Relaxed structures: I41/a CaWO4(001) on P-4m2 Si3Ge(112) [diamond structure (110)]

3 cells of CaWO4(001) on 2 of Si3Ge(112), with [100] along [1-10]; the film is strained by +4.8% and −1.0% in the plane and −1.0% along its normal. The learned potential PET-MAD placed the film on the substrate, for up to three pairs of terminations. DFT then relaxed up to 6 Å on each side of the interface, with the rest of the substrate held and the rest of the film rigid, and the same atoms of each slab alone.

The strained slab of I41/a CaWO4(001) alone (21 Ca, 84 O and 21 W atoms), relaxed in r2SCAN+rVV10:
126
Lattice="5.4703 0 0 0 15.5087 0 0 0 32" pbc="T T F"
O 3.466 2.172 6.708
O 1.125 3.917 6.709
O 3.466 7.341 6.708
O 1.126 9.087 6.709
O 3.466 12.511 6.708
O 1.126 14.257 6.709
Ca 5.033 0.459 7.742
W 2.297 3.045 7.694
Ca 5.033 5.628 7.742
W 2.297 8.215 7.694
Ca 5.034 10.798 7.742
W 2.297 13.384 7.694
O 1.382 1.761 8.607
O 3.214 4.33 8.603
O 1.382 6.931 8.607
O 3.214 9.499 8.603
O 1.382 12.1 8.607
O 3.214 14.669 8.604
O 4.182 1.8 9.481
O 0.416 4.288 9.482
O 4.181 6.97 9.481
O 0.416 9.457 9.482
O 4.181 12.139 9.481
O 0.416 14.627 9.482
Ca 2.298 0.459 10.419
Ca 2.299 5.628 10.419
Ca 2.299 10.798 10.419
W 5.034 3.043 10.453
W 5.034 8.213 10.453
W 5.034 13.382 10.453
O 0.836 2.24 11.424
O 3.758 3.843 11.42
O 0.835 7.41 11.424
O 3.758 9.012 11.42
O 0.836 12.58 11.424
O 3.758 14.182 11.42
O 3.732 1.225 12.247
O 0.863 4.857 12.245
O 3.732 6.395 12.247
O 0.863 10.026 12.245
O 3.732 11.564 12.247
O 0.863 15.196 12.245
W 5.034 0.457 13.217
Ca 2.299 3.04 13.233
W 5.034 5.627 13.217
Ca 2.299 8.21 13.233
W 5.034 10.796 13.217
Ca 2.299 13.38 13.233
O 0.382 1.686 14.226
O 4.223 4.387 14.219
O 0.382 6.856 14.226
O 4.223 9.557 14.219
O 0.382 12.025 14.226
O 4.223 14.727 14.219
O 3.118 1.685 15.028
O 1.487 4.388 15.032
O 3.118 6.854 15.028
O 1.487 9.558 15.032
O 3.118 12.024 15.028
O 1.487 14.727 15.032
W 2.298 0.457 16.036
Ca 5.034 3.04 16.019
W 2.298 5.626 16.036
Ca 5.034 8.209 16.019
W 2.298 10.796 16.036
Ca 5.034 13.379 16.019
O 0.997 1.228 17.005
O 3.595 4.854 17.009
O 0.997 6.397 17.005
O 3.595 10.023 17.009
O 0.997 11.567 17.005
O 3.595 15.193 17.009
O 3.598 2.272 17.819
O 0.997 3.81 17.821
O 3.598 7.442 17.819
O 0.997 8.979 17.821
O 3.598 12.611 17.819
O 0.997 14.149 17.821
Ca 5.034 0.456 18.807
W 2.299 3.042 18.791
Ca 5.034 5.625 18.807
W 2.299 8.211 18.791
Ca 5.034 10.795 18.807
W 2.299 13.381 18.791
O 1.488 1.803 19.793
O 3.118 4.271 19.8
O 1.488 6.972 19.793
O 3.118 9.44 19.8
O 1.488 12.142 19.793
O 3.118 14.61 19.8
O 4.231 1.808 20.642
O 0.375 4.273 20.645
O 4.231 6.977 20.642
O 0.375 9.442 20.645
O 4.231 12.147 20.642
O 0.375 14.612 20.645
Ca 2.299 0.454 21.624
W 5.035 3.041 21.648
Ca 2.299 5.623 21.624
W 5.035 8.21 21.648
Ca 2.299 10.793 21.624
W 5.035 13.38 21.648
O 0.846 2.159 22.558
O 3.753 3.921 22.56
O 0.846 7.329 22.558
O 3.753 9.091 22.56
O 0.846 12.498 22.558
O 3.753 14.26 22.56
O 3.72 1.389 23.434
O 0.879 4.693 23.444
O 3.72 6.559 23.434
O 0.879 9.862 23.444
O 3.72 11.728 23.434
O 0.879 15.032 23.444
W 5.03 0.454 24.31
Ca 2.299 3.038 24.291
W 5.03 5.624 24.31
Ca 2.299 8.208 24.291
W 5.03 10.793 24.31
Ca 2.299 13.377 24.291
O 0.466 1.59 25.302
O 4.118 4.492 25.303
O 0.466 6.76 25.302
O 4.118 9.662 25.303
O 0.466 11.93 25.302
O 4.118 14.831 25.303
